Relaxed crystal structures

Ba5BiI5 (C2/m), relaxed in r2SCAN+rVV10:
{"group": "C2/m", "cell": {"a": 15.438, "b": 6.971, "c": 9.905, "beta": 108.68}, "sites": [["Ba", "2a", 0, 0, 0], ["Ba", "4i", 0.3342, 0, 0.1591], ["Ba", "4i", 0.3399, 0, 0.6752], ["Bi", "2b", 0, 0.5, 0], ["I", "2d", 0, 0.5, 0.5], ["I", "4i", 0.1611, 0, 0.8177], ["I", "4i", 0.1651, 0, 0.3417]]}

Ba3BiI3 (I4132), relaxed in r2SCAN+rVV10:
{"group": "I4_132", "cell": {"a": 14.061}, "sites": [["Bi", "8a", 0.125, 0.125, 0.125], ["Ba", "24g", 0.125, 0.1212, 0.3712], ["I", "24h", 0.125, 0.3764, 0.8736]]}

KBa2BiI2 (P-3m1), relaxed in r2SCAN+rVV10:
{"group": "P-3m1", "cell": {"a": 5.079, "c": 12.14}, "sites": [["Bi", "1a", 0, 0, 0], ["Ba", "2d", "1/3", "2/3", 0.1508], ["I", "2d", "2/3", "1/3", 0.34], ["K", "1b", 0, 0, 0.5]]}

KBa2BiI2 (P-3m1), relaxed in r2SCANh:
{"group": "P-3m1", "cell": {"a": 5.117, "c": 12.331}, "sites": [["Bi", "1a", 0, 0, 0], ["Ba", "2d", "1/3", "2/3", 0.1482], ["I", "2d", "2/3", "1/3", 0.3386], ["K", "1b", 0, 0, 0.5]]}

Rb4CaBiI3 (P4/nmm), relaxed in r2SCAN+rVV10:
{"group": "P4/nmm", "origin": 2, "cell": {"a": 5.239, "c": 31.1}, "sites": [["Ca", "2a", 0.75, 0.25, 0], ["Bi", "2c", 0.25, 0.25, 0.0597], ["Rb", "2c", 0.25, 0.25, 0.9009], ["I", "2c", 0.25, 0.25, 0.7884], ["Rb", "2c", 0.25, 0.25, 0.2018], ["I", "2c", 0.25, 0.25, 0.3221], ["Rb", "2c", 0.25, 0.25, 0.6737], ["Rb", "2c", 0.25, 0.25, 0.4402], ["I", "2c", 0.25, 0.25, 0.5574]]}

Sr3BiI3 (Pm-3m), relaxed in r2SCAN+rVV10:
{"group": "Pm-3m", "cell": {"a": 6.676}, "sites": [["Bi", "1a", 0, 0, 0], ["Sr", "3d", 0.5, 0, 0], ["I", "3c", 0, 0.5, 0.5]]}

Ra3BiI3 (Pm-3m), relaxed in r2SCAN+rVV10:
{"group": "Pm-3m", "cell": {"a": 7.216}, "sites": [["Bi", "1a", 0, 0, 0], ["Ra", "3d", 0.5, 0, 0], ["I", "3c", 0, 0.5, 0.5]]}

CsBa2BiI2 (P-3m1), relaxed in r2SCAN+rVV10:
{"group": "P-3m1", "cell": {"a": 5.138, "c": 12.875}, "sites": [["Bi", "1a", 0, 0, 0], ["Ba", "2d", "1/3", "2/3", 0.1404], ["I", "2d", "2/3", "1/3", 0.316], ["Cs", "1b", 0, 0, 0.5]]}

Ba3Sr9Bi4I12 (Pm-3n), relaxed in r2SCAN+rVV10:
{"group": "Pm-3n", "cell": {"a": 13.535}, "sites": [["Bi", "2a", 0, 0, 0], ["Bi", "6b", 0, 0.5, 0.5], ["Ba", "6c", 0.25, 0, 0.5], ["Sr", "6d", 0.25, 0.5, 0], ["Sr", "12f", 0.2489, 0, 0], ["I", "24k", 0, 0.244, 0.2505]]}

KBa2BiI2 (R-3m), relaxed in r2SCAN+rVV10:
{"group": "R-3m", "cell": {"a": 5.01, "c": 37.887}, "sites": [["Bi", "3a", 0, 0, 0], ["K", "3b", 0, 0, 0.5], ["Ba", "6c", 0, 0, 0.3824], ["I", "6c", 0, 0, 0.2211]]}

KBa2BiI2 (P4/mmm), relaxed in r2SCAN+rVV10:
{"group": "P4/mmm", "cell": {"a": 4.287, "c": 13.016}, "sites": [["Bi", "1a", 0, 0, 0], ["Ba", "2h", 0.5, 0.5, 0.1456], ["I", "2g", 0, 0, 0.3374], ["K", "1d", 0.5, 0.5, 0.5]]}
